Relaxed surfaces of SrPt2Al3 (C2/m)

Miller indices refer to the conventional cell with roughly a = 16.7 Å, b = 4.3 Å, c = 10.3 Å, beta = 107.0°. A slab's termination, or an adsorbate's site, needn't be the most stable one. Unless it was free, the lattice is the bulk crystal's, which may come from another functional.

A (20-1) slab (18 Al, 12 Pt and 6 Sr atoms), relaxed in r2SCAN:
36
Lattice="4.2358 0 0 0 22.1855 0 0 0 22.7119" pbc="T T F"
Al 2.118 3.828 7.691
Sr 0 0.787 8.443
Sr 2.118 11.806 8.492
Al 2.118 8.219 8.891
Al 0 19.308 8.933
Al 2.118 15.424 9.219
Al 0 4.332 9.341
Pt 2.118 5.723 9.335
Pt 0 16.821 9.366
Pt 0 9.625 9.632
Pt 2.118 20.747 9.692
Pt 0 13.908 9.87
Pt 2.118 2.708 9.978
Al 2.118 9.753 11.13
Al 0 11.755 11.145
Al 0 20.848 11.136
Al 2.118 0.612 11.272
Sr 0 7.155 11.356
Al 2.118 13.699 11.44
Sr 2.118 18.248 11.356
Al 0 2.555 11.567
Al 2.118 4.558 11.582
Al 0 15.648 11.576
Pt 2.118 11.602 12.734
Pt 0 0.403 12.842
Pt 2.118 15.749 13.02
Pt 0 4.686 13.08
Pt 0 19.675 13.346
Pt 2.118 8.587 13.377
Al 0 9.979 13.371
Al 2.118 21.072 13.493
Al 2.118 6.092 13.821
Al 0 17.188 13.779
Sr 2.118 2.504 14.219
Sr 0 13.524 14.269
Al 2.118 10.483 15.021

A (20-1) slab with H added as an adsorbate (36 Al, 1 H, 24 Pt and 12 Sr atoms), relaxed in r2SCAN with the first 42 atoms held:
73
Lattice="8.4716 0 0 0 22.1855 0 0 0 22.7119" pbc="T T F"
Al 2.118 3.828 6.441
Al 6.354 3.828 6.441
Sr 0 0.787 7.193
Sr 4.236 0.787 7.193
Sr 2.118 11.806 7.242
Sr 6.354 11.806 7.242
Al 2.118 8.219 7.641
Al 6.354 8.219 7.641
Al 0 19.308 7.683
Al 4.236 19.308 7.683
Al 2.118 15.424 7.969
Al 6.354 15.424 7.969
Al 0 4.332 8.091
Al 4.236 4.332 8.091
Pt 2.118 5.723 8.085
Pt 6.354 5.723 8.085
Pt 0 16.821 8.116
Pt 4.236 16.821 8.116
Pt 0 9.625 8.382
Pt 4.236 9.625 8.382
Pt 2.118 20.747 8.442
Pt 6.354 20.747 8.442
Pt 0 13.908 8.62
Pt 4.236 13.908 8.62
Pt 2.118 2.708 8.728
Pt 6.354 2.708 8.728
Al 2.118 9.753 9.88
Al 6.354 9.753 9.88
Al 0 11.755 9.895
Al 4.236 11.755 9.895
Al 0 20.848 9.886
Al 4.236 20.848 9.886
Al 2.118 0.612 10.022
Al 6.354 0.612 10.022
Sr 0 7.155 10.106
Sr 4.236 7.155 10.106
Sr 2.118 18.248 10.106
Sr 6.354 18.248 10.106
Al 2.118 13.699 10.19
Al 6.354 13.699 10.19
Al 0 2.555 10.317
Al 4.236 2.555 10.317
Al 2.12 4.555 10.334
Al 6.352 4.554 10.334
Al 0 15.644 10.319
Al 4.236 15.644 10.322
Pt 2.116 11.6 11.473
Pt 6.355 11.6 11.473
Pt 4.235 0.399 11.596
Pt 0 0.434 11.677
Pt 0 4.697 11.812
Pt 4.236 4.688 11.828
Pt 2.119 15.741 11.776
Pt 6.353 15.741 11.776
Pt 2.118 8.578 12.122
Pt 6.355 8.578 12.122
Al 0.001 9.979 12.124
Al 4.237 9.975 12.124
Pt 0 19.654 12.091
Pt 4.236 19.657 12.094
Al 2.128 21.018 12.215
Al 6.343 21.018 12.215
Al 0 17.183 12.523
Al 4.236 17.187 12.526
Al 2.132 6.093 12.569
Al 6.34 6.093 12.569
Sr 2.121 2.524 12.982
Sr 6.351 2.524 12.982
Sr 0 13.51 13.017
Sr 4.235 13.508 13.018
H 0 1.064 13.273
Al 2.121 10.464 13.764
Al 6.352 10.464 13.764

A (20-1) slab with H added as an adsorbate (36 Al, 1 H, 24 Pt and 12 Sr atoms), relaxed in r2SCAN with the first 42 atoms held:
73
Lattice="8.4716 0 0 0 22.1855 0 0 0 22.7119" pbc="T T F"
Al 2.118 3.828 6.441
Al 6.354 3.828 6.441
Sr 0 0.787 7.193
Sr 4.236 0.787 7.193
Sr 2.118 11.806 7.242
Sr 6.354 11.806 7.242
Al 2.118 8.219 7.641
Al 6.354 8.219 7.641
Al 0 19.308 7.683
Al 4.236 19.308 7.683
Al 2.118 15.424 7.969
Al 6.354 15.424 7.969
Al 0 4.332 8.091
Al 4.236 4.332 8.091
Pt 2.118 5.723 8.085
Pt 6.354 5.723 8.085
Pt 0 16.821 8.116
Pt 4.236 16.821 8.116
Pt 0 9.625 8.382
Pt 4.236 9.625 8.382
Pt 2.118 20.747 8.442
Pt 6.354 20.747 8.442
Pt 0 13.908 8.62
Pt 4.236 13.908 8.62
Pt 2.118 2.708 8.728
Pt 6.354 2.708 8.728
Al 2.118 9.753 9.88
Al 6.354 9.753 9.88
Al 0 11.755 9.895
Al 4.236 11.755 9.895
Al 0 20.848 9.886
Al 4.236 20.848 9.886
Al 2.118 0.612 10.022
Al 6.354 0.612 10.022
Sr 0 7.155 10.106
Sr 4.236 7.155 10.106
Sr 2.118 18.248 10.106
Sr 6.354 18.248 10.106
Al 2.118 13.699 10.19
Al 6.354 13.699 10.19
Al 0 2.555 10.317
Al 4.236 2.555 10.317
Al 2.118 4.557 10.335
Al 6.354 4.554 10.334
Al 4.238 15.649 10.32
Al 8.47 15.649 10.32
Pt 2.118 11.604 11.537
Pt 6.354 11.606 11.457
Pt 0.001 0.402 11.6
Pt 4.235 0.402 11.6
Pt -0.001 4.684 11.824
Pt 4.237 4.684 11.824
Pt 2.118 15.747 11.774
Pt 6.354 15.753 11.777
Pt 2.118 8.574 12.118
Pt 6.354 8.588 12.119
Al 0.013 9.998 12.128
Al 4.222 9.998 12.128
Pt 4.237 19.679 12.099
Pt 8.47 19.679 12.099
Al 2.118 21.05 12.25
Al 6.354 21.061 12.256
Al 0.008 17.202 12.523
Al 4.227 17.202 12.523
Al 2.118 6.108 12.573
Al 6.354 6.096 12.562
Sr 2.118 2.524 12.974
Sr 6.354 2.52 12.972
Sr 4.243 13.525 13.007
Sr 8.464 13.525 13.007
Al 6.354 10.486 13.744
Al 2.118 10.43 13.791
H 2.118 10.767 15.356

A (20-1) slab with CH3 added as an adsorbate (36 Al, 1 C, 3 H, 24 Pt and 12 Sr atoms), relaxed in r2SCAN with the first 42 atoms held:
76
Lattice="8.4716 0 0 0 22.1855 0 0 0 22.7119" pbc="T T F"
Al 2.118 3.828 6.441
Al 6.354 3.828 6.441
Sr 0 0.787 7.193
Sr 4.236 0.787 7.193
Sr 2.118 11.806 7.242
Sr 6.354 11.806 7.242
Al 2.118 8.219 7.641
Al 6.354 8.219 7.641
Al 0 19.308 7.683
Al 4.236 19.308 7.683
Al 2.118 15.424 7.969
Al 6.354 15.424 7.969
Al 0 4.332 8.091
Al 4.236 4.332 8.091
Pt 2.118 5.723 8.085
Pt 6.354 5.723 8.085
Pt 0 16.821 8.116
Pt 4.236 16.821 8.116
Pt 0 9.625 8.382
Pt 4.236 9.625 8.382
Pt 2.118 20.747 8.442
Pt 6.354 20.747 8.442
Pt 0 13.908 8.62
Pt 4.236 13.908 8.62
Pt 2.118 2.708 8.728
Pt 6.354 2.708 8.728
Al 2.118 9.753 9.88
Al 6.354 9.753 9.88
Al 0 11.755 9.895
Al 4.236 11.755 9.895
Al 0 20.848 9.886
Al 4.236 20.848 9.886
Al 2.118 0.612 10.022
Al 6.354 0.612 10.022
Sr 0 7.155 10.106
Sr 4.236 7.155 10.106
Sr 2.118 18.248 10.106
Sr 6.354 18.248 10.106
Al 2.118 13.699 10.19
Al 6.354 13.699 10.19
Al 0 2.555 10.317
Al 4.236 2.555 10.317
Al 2.118 4.555 10.335
Al 6.354 4.554 10.334
Al 4.237 15.652 10.318
Al 8.47 15.652 10.318
Pt 6.354 11.607 11.455
Pt 0.001 0.402 11.599
Pt 4.235 0.402 11.599
Pt 2.118 11.597 11.56
Pt 4.237 4.681 11.825
Pt 8.47 4.681 11.825
Pt 2.118 15.75 11.773
Pt 6.354 15.757 11.775
Pt 2.118 8.562 12.11
Pt 6.354 8.586 12.119
Al 0.008 9.994 12.107
Al 4.228 9.994 12.107
Pt 4.237 19.68 12.099
Pt 8.47 19.68 12.099
Al 2.118 21.05 12.249
Al 6.354 21.062 12.257
Al 0.007 17.204 12.524
Al 4.229 17.204 12.524
Al 2.118 6.092 12.574
Al 6.354 6.093 12.561
Sr 2.118 2.52 12.974
Sr 6.354 2.521 12.973
Sr 4.248 13.538 12.992
Sr 8.459 13.538 12.992
Al 6.354 10.487 13.742
Al 2.118 10.401 13.8
C 2.118 10.564 15.761
H 1.232 11.089 16.127
H 3.004 11.089 16.127
H 2.118 9.57 16.218

A (20-1) slab with CH3 added as an adsorbate (36 Al, 1 C, 3 H, 24 Pt and 12 Sr atoms), relaxed in r2SCAN with the first 42 atoms held:
76
Lattice="8.4716 0 0 0 22.1855 0 0 0 22.7119" pbc="T T F"
Al 2.118 3.828 6.441
Al 6.354 3.828 6.441
Sr 0 0.787 7.193
Sr 4.236 0.787 7.193
Sr 2.118 11.806 7.242
Sr 6.354 11.806 7.242
Al 2.118 8.219 7.641
Al 6.354 8.219 7.641
Al 0 19.308 7.683
Al 4.236 19.308 7.683
Al 2.118 15.424 7.969
Al 6.354 15.424 7.969
Al 0 4.332 8.091
Al 4.236 4.332 8.091
Pt 2.118 5.723 8.085
Pt 6.354 5.723 8.085
Pt 0 16.821 8.116
Pt 4.236 16.821 8.116
Pt 0 9.625 8.382
Pt 4.236 9.625 8.382
Pt 2.118 20.747 8.442
Pt 6.354 20.747 8.442
Pt 0 13.908 8.62
Pt 4.236 13.908 8.62
Pt 2.118 2.708 8.728
Pt 6.354 2.708 8.728
Al 2.118 9.753 9.88
Al 6.354 9.753 9.88
Al 0 11.755 9.895
Al 4.236 11.755 9.895
Al 0 20.848 9.886
Al 4.236 20.848 9.886
Al 2.118 0.612 10.022
Al 6.354 0.612 10.022
Sr 0 7.155 10.106
Sr 4.236 7.155 10.106
Sr 2.118 18.248 10.106
Sr 6.354 18.248 10.106
Al 2.118 13.699 10.19
Al 6.354 13.699 10.19
Al 0 2.555 10.317
Al 4.236 2.555 10.317
Al 2.086 4.552 10.338
Al 6.376 4.553 10.339
Al 0.001 15.656 10.315
Al 4.234 15.651 10.317
Pt 2.108 11.551 11.485
Pt 6.363 11.598 11.484
Pt 0.001 0.404 11.601
Pt 4.234 0.399 11.599
Pt 4.231 4.673 11.812
Pt 2.116 15.744 11.783
Pt 6.353 15.749 11.77
Pt 8.461 4.815 11.913
Pt 4.241 19.676 12.098
Pt 8.468 19.684 12.098
Pt 2.015 8.563 12.151
Pt 6.424 8.621 12.232
Al 4.128 9.922 12.161
Al 0.067 10.118 12.223
Al 2.12 21.046 12.245
Al 6.353 21.061 12.264
Al 2.243 6.074 12.529
Al 6.208 6.087 12.533
Al 0.018 17.206 12.522
Al 4.219 17.196 12.526
Sr 2.107 2.521 12.964
Sr 6.359 2.522 12.96
Sr 4.229 13.547 12.968
Sr 8.458 13.584 12.973
Al 8.458 7.416 13.405
Al 6.261 10.559 13.776
C 0.078 7.318 15.382
H 0.85 6.631 15.735
H 7.595 7.001 15.808
H 0.304 8.308 15.787

A (20-1) slab (36 Al, 24 Pt and 12 Sr atoms), relaxed in HSE06+D4 with the first 42 atoms held:
72
Lattice="8.4716 0 0 0 22.1855 0 0 0 22.7119" pbc="T T F"
Al 2.118 3.828 6.441
Al 6.354 3.828 6.441
Sr 0 0.787 7.193
Sr 4.236 0.787 7.193
Sr 2.118 11.806 7.242
Sr 6.354 11.806 7.242
Al 2.118 8.219 7.641
Al 6.354 8.219 7.641
Al 0 19.308 7.683
Al 4.236 19.308 7.683
Al 2.118 15.424 7.969
Al 6.354 15.424 7.969
Al 0 4.332 8.091
Al 4.236 4.332 8.091
Pt 2.118 5.723 8.085
Pt 6.354 5.723 8.085
Pt 0 16.821 8.116
Pt 4.236 16.821 8.116
Pt 0 9.625 8.382
Pt 4.236 9.625 8.382
Pt 2.118 20.747 8.442
Pt 6.354 20.747 8.442
Pt 0 13.908 8.62
Pt 4.236 13.908 8.62
Pt 2.118 2.708 8.728
Pt 6.354 2.708 8.728
Al 2.118 9.753 9.88
Al 6.354 9.753 9.88
Al 0 11.755 9.895
Al 4.236 11.755 9.895
Al 0 20.848 9.886
Al 4.236 20.848 9.886
Al 2.118 0.612 10.022
Al 6.354 0.612 10.022
Sr 0 7.155 10.106
Sr 4.236 7.155 10.106
Sr 2.118 18.248 10.106
Sr 6.354 18.248 10.106
Al 2.118 13.699 10.19
Al 6.354 13.699 10.19
Al 0 2.555 10.317
Al 4.236 2.555 10.317
Al 2.118 4.551 10.315
Al 6.354 4.551 10.315
Al 0 15.633 10.306
Al 4.236 15.633 10.306
Pt 2.118 11.593 11.462
Pt 6.354 11.593 11.462
Pt 0 0.395 11.582
Pt 4.236 0.395 11.582
Pt 2.118 15.738 11.739
Pt 6.354 15.738 11.739
Pt 0 4.684 11.787
Pt 4.236 4.684 11.787
Pt 2.118 8.598 12.099
Pt 6.354 8.598 12.099
Al 0 9.969 12.064
Al 4.236 9.969 12.064
Pt 0 19.68 12.077
Pt 4.236 19.68 12.077
Al 2.118 21.042 12.2
Al 6.354 21.042 12.2
Al 2.118 6.128 12.541
Al 6.354 6.128 12.541
Al 0 17.219 12.488
Al 4.236 17.219 12.488
Sr 2.118 2.535 12.929
Sr 6.354 2.535 12.929
Sr 0 13.499 12.973
Sr 4.236 13.499 12.973
Al 2.118 10.452 13.744
Al 6.354 10.452 13.744

A (20-1) slab with H added as an adsorbate (36 Al, 1 H, 24 Pt and 12 Sr atoms), relaxed in HSE06+D4 with the first 42 atoms held:
73
Lattice="8.4716 0 0 0 22.1855 0 0 0 22.7119" pbc="T T F"
Al 2.118 3.828 6.441
Al 6.354 3.828 6.441
Sr 0 0.787 7.193
Sr 4.236 0.787 7.193
Sr 2.118 11.806 7.242
Sr 6.354 11.806 7.242
Al 2.118 8.219 7.641
Al 6.354 8.219 7.641
Al 0 19.308 7.683
Al 4.236 19.308 7.683
Al 2.118 15.424 7.969
Al 6.354 15.424 7.969
Al 0 4.332 8.091
Al 4.236 4.332 8.091
Pt 2.118 5.723 8.085
Pt 6.354 5.723 8.085
Pt 0 16.821 8.116
Pt 4.236 16.821 8.116
Pt 0 9.625 8.382
Pt 4.236 9.625 8.382
Pt 2.118 20.747 8.442
Pt 6.354 20.747 8.442
Pt 0 13.908 8.62
Pt 4.236 13.908 8.62
Pt 2.118 2.708 8.728
Pt 6.354 2.708 8.728
Al 2.118 9.753 9.88
Al 6.354 9.753 9.88
Al 0 11.755 9.895
Al 4.236 11.755 9.895
Al 0 20.848 9.886
Al 4.236 20.848 9.886
Al 2.118 0.612 10.022
Al 6.354 0.612 10.022
Sr 0 7.155 10.106
Sr 4.236 7.155 10.106
Sr 2.118 18.248 10.106
Sr 6.354 18.248 10.106
Al 2.118 13.699 10.19
Al 6.354 13.699 10.19
Al 0 2.555 10.317
Al 4.236 2.555 10.317
Al 2.121 4.552 10.316
Al 6.351 4.552 10.316
Al 0 15.632 10.303
Al 4.236 15.633 10.305
Pt 2.118 11.591 11.463
Pt 6.353 11.591 11.463
Pt 4.235 0.395 11.578
Pt 0 0.432 11.665
Pt 2.124 15.731 11.737
Pt 6.348 15.731 11.737
Pt 0 4.706 11.77
Pt 4.236 4.691 11.791
Pt 2.118 8.601 12.103
Pt 6.354 8.601 12.103
Al 0.001 9.977 12.072
Al 4.237 9.973 12.073
Pt 0 19.663 12.076
Pt 4.236 19.672 12.073
Al 2.123 21.017 12.167
Al 6.348 21.017 12.167
Al 2.138 6.129 12.543
Al 6.334 6.129 12.543
Al 0 17.207 12.485
Al 4.236 17.215 12.488
Sr 2.113 2.538 12.941
Sr 6.359 2.538 12.941
Sr 0 13.504 12.976
Sr 4.235 13.5 12.979
H 0 1.07 13.253
Al 2.119 10.454 13.755
Al 6.354 10.454 13.755

A (20-1) slab with Cl added as an adsorbate (36 Al, 1 Cl, 24 Pt and 12 Sr atoms), relaxed in r2SCAN with the first 42 atoms held:
73
Lattice="8.4716 0 0 0 22.1855 0 0 0 22.7119" pbc="T T F"
Al 2.118 3.828 6.441
Al 6.354 3.828 6.441
Sr 0 0.787 7.193
Sr 4.236 0.787 7.193
Sr 2.118 11.806 7.242
Sr 6.354 11.806 7.242
Al 2.118 8.219 7.641
Al 6.354 8.219 7.641
Al 0 19.308 7.683
Al 4.236 19.308 7.683
Al 2.118 15.424 7.969
Al 6.354 15.424 7.969
Al 0 4.332 8.091
Al 4.236 4.332 8.091
Pt 2.118 5.723 8.085
Pt 6.354 5.723 8.085
Pt 0 16.821 8.116
Pt 4.236 16.821 8.116
Pt 0 9.625 8.382
Pt 4.236 9.625 8.382
Pt 2.118 20.747 8.442
Pt 6.354 20.747 8.442
Pt 0 13.908 8.62
Pt 4.236 13.908 8.62
Pt 2.118 2.708 8.728
Pt 6.354 2.708 8.728
Al 2.118 9.753 9.88
Al 6.354 9.753 9.88
Al 0 11.755 9.895
Al 4.236 11.755 9.895
Al 0 20.848 9.886
Al 4.236 20.848 9.886
Al 2.118 0.612 10.022
Al 6.354 0.612 10.022
Sr 0 7.155 10.106
Sr 4.236 7.155 10.106
Sr 2.118 18.248 10.106
Sr 6.354 18.248 10.106
Al 2.118 13.699 10.19
Al 6.354 13.699 10.19
Al 0 2.555 10.317
Al 4.236 2.555 10.317
Al 2.13 4.538 10.344
Al 6.342 4.538 10.344
Al 0 15.645 10.323
Al 4.236 15.645 10.322
Pt 2.118 11.603 11.475
Pt 6.354 11.603 11.475
Pt 0 0.381 11.554
Pt 4.236 0.399 11.586
Pt 0 4.713 11.77
Pt 4.236 4.68 11.826
Pt 2.118 15.747 11.779
Pt 6.354 15.747 11.779
Pt 2.121 8.586 12.117
Pt 6.351 8.586 12.117
Al 0 9.979 12.123
Al 4.236 9.98 12.126
Pt 0 19.671 12.086
Pt 4.236 19.655 12.094
Al 2.131 21.03 12.231
Al 6.341 21.03 12.231
Al 0 17.191 12.528
Al 4.236 17.181 12.531
Al 2.129 6.105 12.562
Al 6.343 6.105 12.562
Sr 0 13.51 13.023
Sr 4.236 13.506 13.023
Sr 2.012 2.527 13.154
Sr 6.459 2.527 13.154
Al 2.117 10.466 13.763
Al 6.355 10.466 13.763
Cl 0 2.222 15.097

A (20-1) slab with Cl added as an adsorbate (36 Al, 1 Cl, 24 Pt and 12 Sr atoms), relaxed in r2SCAN with the first 42 atoms held:
73
Lattice="8.4716 0 0 0 22.1855 0 0 0 22.7119" pbc="T T F"
Al 2.118 3.828 6.441
Al 6.354 3.828 6.441
Sr 0 0.787 7.193
Sr 4.236 0.787 7.193
Sr 2.118 11.806 7.242
Sr 6.354 11.806 7.242
Al 2.118 8.219 7.641
Al 6.354 8.219 7.641
Al 0 19.308 7.683
Al 4.236 19.308 7.683
Al 2.118 15.424 7.969
Al 6.354 15.424 7.969
Al 0 4.332 8.091
Al 4.236 4.332 8.091
Pt 2.118 5.723 8.085
Pt 6.354 5.723 8.085
Pt 0 16.821 8.116
Pt 4.236 16.821 8.116
Pt 0 9.625 8.382
Pt 4.236 9.625 8.382
Pt 2.118 20.747 8.442
Pt 6.354 20.747 8.442
Pt 0 13.908 8.62
Pt 4.236 13.908 8.62
Pt 2.118 2.708 8.728
Pt 6.354 2.708 8.728
Al 2.118 9.753 9.88
Al 6.354 9.753 9.88
Al 0 11.755 9.895
Al 4.236 11.755 9.895
Al 0 20.848 9.886
Al 4.236 20.848 9.886
Al 2.118 0.612 10.022
Al 6.354 0.612 10.022
Sr 0 7.155 10.106
Sr 4.236 7.155 10.106
Sr 2.118 18.248 10.106
Sr 6.354 18.248 10.106
Al 2.118 13.699 10.19
Al 6.354 13.699 10.19
Al 0 2.555 10.317
Al 4.236 2.555 10.317
Al 2.118 4.561 10.335
Al 6.354 4.553 10.337
Al 4.24 15.638 10.328
Al 8.468 15.638 10.328
Pt 2.118 11.597 11.441
Pt 6.354 11.603 11.468
Pt 0.002 0.4 11.601
Pt 4.234 0.4 11.601
Pt 0.002 4.689 11.827
Pt 4.234 4.688 11.827
Pt 2.118 15.744 11.766
Pt 6.354 15.739 11.778
Pt 6.353 8.586 12.118
Pt 4.237 19.677 12.1
Pt 8.47 19.678 12.1
Pt 2.117 8.591 12.158
Al 0.009 9.99 12.158
Al 4.225 9.989 12.161
Al 2.118 21.055 12.254
Al 6.354 21.06 12.256
Al 0.015 17.2 12.518
Al 4.221 17.199 12.519
Al 2.119 6.114 12.586
Al 6.353 6.099 12.57
Sr 2.118 2.528 12.974
Sr 6.354 2.522 12.972
Sr 0.053 13.498 13.1
Sr 4.186 13.498 13.101
Al 2.116 10.525 13.742
Al 6.355 10.474 13.758
Cl 2.121 12.439 15.167

A (20-1) slab with OH added as an adsorbate (36 Al, 1 H, 1 O, 24 Pt and 12 Sr atoms), relaxed in r2SCAN with the first 42 atoms held:
74
Lattice="8.4716 0 0 0 22.1855 0 0 0 22.7119" pbc="T T F"
Al 2.118 3.828 6.441
Al 6.354 3.828 6.441
Sr 0 0.787 7.193
Sr 4.236 0.787 7.193
Sr 2.118 11.806 7.242
Sr 6.354 11.806 7.242
Al 2.118 8.219 7.641
Al 6.354 8.219 7.641
Al 0 19.308 7.683
Al 4.236 19.308 7.683
Al 2.118 15.424 7.969
Al 6.354 15.424 7.969
Al 0 4.332 8.091
Al 4.236 4.332 8.091
Pt 2.118 5.723 8.085
Pt 6.354 5.723 8.085
Pt 0 16.821 8.116
Pt 4.236 16.821 8.116
Pt 0 9.625 8.382
Pt 4.236 9.625 8.382
Pt 2.118 20.747 8.442
Pt 6.354 20.747 8.442
Pt 0 13.908 8.62
Pt 4.236 13.908 8.62
Pt 2.118 2.708 8.728
Pt 6.354 2.708 8.728
Al 2.118 9.753 9.88
Al 6.354 9.753 9.88
Al 0 11.755 9.895
Al 4.236 11.755 9.895
Al 0 20.848 9.886
Al 4.236 20.848 9.886
Al 2.118 0.612 10.022
Al 6.354 0.612 10.022
Sr 0 7.155 10.106
Sr 4.236 7.155 10.106
Sr 2.118 18.248 10.106
Sr 6.354 18.248 10.106
Al 2.118 13.699 10.19
Al 6.354 13.699 10.19
Al 0 2.555 10.317
Al 4.236 2.555 10.317
Al 2.118 4.565 10.337
Al 6.354 4.553 10.337
Al 4.239 15.633 10.334
Al 8.468 15.633 10.334
Pt 2.118 11.598 11.406
Pt 6.354 11.604 11.466
Pt 0.002 0.4 11.601
Pt 4.234 0.4 11.601
Pt 0.003 4.692 11.826
Pt 4.233 4.692 11.826
Pt 2.118 15.737 11.779
Pt 6.354 15.732 11.783
Pt 6.354 8.591 12.123
Pt 4.238 19.674 12.099
Pt 8.47 19.674 12.099
Pt 2.119 8.632 12.192
Al 0.004 9.986 12.162
Al 4.233 9.986 12.164
Al 2.118 21.052 12.25
Al 6.354 21.058 12.255
Al 0.015 17.193 12.524
Al 4.221 17.193 12.524
Al 2.118 6.142 12.582
Al 6.354 6.101 12.569
Sr 2.118 2.535 12.969
Sr 6.354 2.525 12.968
Sr 0.088 13.465 13.113
Sr 4.147 13.465 13.115
Al 2.118 10.654 13.728
Al 6.356 10.498 13.768
O 2.115 12.253 14.65
H 2.111 12.224 15.613

A (20-1) slab with OH added as an adsorbate (36 Al, 1 H, 1 O, 24 Pt and 12 Sr atoms), relaxed in r2SCAN with the first 42 atoms held:
74
Lattice="8.4716 0 0 0 22.1855 0 0 0 22.7119" pbc="T T F"
Al 2.118 3.828 6.441
Al 6.354 3.828 6.441
Sr 0 0.787 7.193
Sr 4.236 0.787 7.193
Sr 2.118 11.806 7.242
Sr 6.354 11.806 7.242
Al 2.118 8.219 7.641
Al 6.354 8.219 7.641
Al 0 19.308 7.683
Al 4.236 19.308 7.683
Al 2.118 15.424 7.969
Al 6.354 15.424 7.969
Al 0 4.332 8.091
Al 4.236 4.332 8.091
Pt 2.118 5.723 8.085
Pt 6.354 5.723 8.085
Pt 0 16.821 8.116
Pt 4.236 16.821 8.116
Pt 0 9.625 8.382
Pt 4.236 9.625 8.382
Pt 2.118 20.747 8.442
Pt 6.354 20.747 8.442
Pt 0 13.908 8.62
Pt 4.236 13.908 8.62
Pt 2.118 2.708 8.728
Pt 6.354 2.708 8.728
Al 2.118 9.753 9.88
Al 6.354 9.753 9.88
Al 0 11.755 9.895
Al 4.236 11.755 9.895
Al 0 20.848 9.886
Al 4.236 20.848 9.886
Al 2.118 0.612 10.022
Al 6.354 0.612 10.022
Sr 0 7.155 10.106
Sr 4.236 7.155 10.106
Sr 2.118 18.248 10.106
Sr 6.354 18.248 10.106
Al 2.118 13.699 10.19
Al 6.354 13.699 10.19
Al 0 2.555 10.317
Al 4.236 2.555 10.317
Al 2.118 4.557 10.338
Al 6.354 4.553 10.335
Al 0 15.653 10.318
Al 4.236 15.653 10.318
Pt 6.354 11.606 11.465
Pt 0.001 0.402 11.6
Pt 4.235 0.402 11.6
Pt 2.118 11.601 11.563
Pt 0 4.681 11.827
Pt 4.236 4.681 11.827
Pt 2.118 15.75 11.776
Pt 6.354 15.756 11.774
Pt 2.118 8.569 12.127
Pt 6.354 8.58 12.116
Al 0.006 9.972 12.084
Al 4.229 9.972 12.084
Pt -0.001 19.681 12.1
Pt 4.236 19.681 12.1
Al 2.118 21.053 12.255
Al 6.354 21.062 12.259
Al 0.009 17.205 12.524
Al 4.227 17.205 12.524
Al 2.118 6.102 12.586
Al 6.354 6.09 12.566
Sr 2.118 2.521 12.975
Sr 6.354 2.518 12.972
Sr 4.25 13.542 12.984
Sr 8.457 13.542 12.984
Al 6.354 10.465 13.741
Al 2.118 10.396 13.786
O 2.118 10.561 15.485
H 2.118 11.342 16.032

A (20-1) slab with Cl added as an adsorbate (36 Al, 1 Cl, 24 Pt and 12 Sr atoms), relaxed in HSE06+D4 with the first 42 atoms held:
73
Lattice="8.4716 0 0 0 22.1855 0 0 0 22.7119" pbc="T T F"
Al 2.118 3.828 6.441
Al 6.354 3.828 6.441
Sr 0 0.787 7.193
Sr 4.236 0.787 7.193
Sr 2.118 11.806 7.242
Sr 6.354 11.806 7.242
Al 2.118 8.219 7.641
Al 6.354 8.219 7.641
Al 0 19.308 7.683
Al 4.236 19.308 7.683
Al 2.118 15.424 7.969
Al 6.354 15.424 7.969
Al 0 4.332 8.091
Al 4.236 4.332 8.091
Pt 2.118 5.723 8.085
Pt 6.354 5.723 8.085
Pt 0 16.821 8.116
Pt 4.236 16.821 8.116
Pt 0 9.625 8.382
Pt 4.236 9.625 8.382
Pt 2.118 20.747 8.442
Pt 6.354 20.747 8.442
Pt 0 13.908 8.62
Pt 4.236 13.908 8.62
Pt 2.118 2.708 8.728
Pt 6.354 2.708 8.728
Al 2.118 9.753 9.88
Al 6.354 9.753 9.88
Al 0 11.755 9.895
Al 4.236 11.755 9.895
Al 0 20.848 9.886
Al 4.236 20.848 9.886
Al 2.118 0.612 10.022
Al 6.354 0.612 10.022
Sr 0 7.155 10.106
Sr 4.236 7.155 10.106
Sr 2.118 18.248 10.106
Sr 6.354 18.248 10.106
Al 2.118 13.699 10.19
Al 6.354 13.699 10.19
Al 0 2.555 10.317
Al 4.236 2.555 10.317
Al 2.129 4.537 10.325
Al 6.342 4.537 10.325
Al 0 15.633 10.305
Al 4.236 15.634 10.306
Pt 0 0.374 11.541
Pt 2.117 11.595 11.465
Pt 6.355 11.595 11.465
Pt 4.236 0.394 11.566
Pt 0 4.722 11.731
Pt 2.119 15.737 11.74
Pt 6.353 15.737 11.74
Pt 4.236 4.688 11.787
Pt 2.12 8.605 12.096
Pt 6.351 8.605 12.096
Al 0 9.97 12.059
Al 4.236 9.97 12.059
Pt 0 19.67 12.059
Pt 4.236 19.658 12.068
Al 2.131 21.005 12.175
Al 6.34 21.005 12.175
Al 2.124 6.143 12.534
Al 6.348 6.143 12.534
Al 0 17.207 12.491
Al 4.236 17.201 12.494
Sr 0 13.5 12.981
Sr 4.236 13.49 12.982
Sr 2.027 2.555 13.08
Sr 6.444 2.555 13.08
Al 2.118 10.449 13.746
Al 6.353 10.449 13.746
Cl 0 2.082 14.952
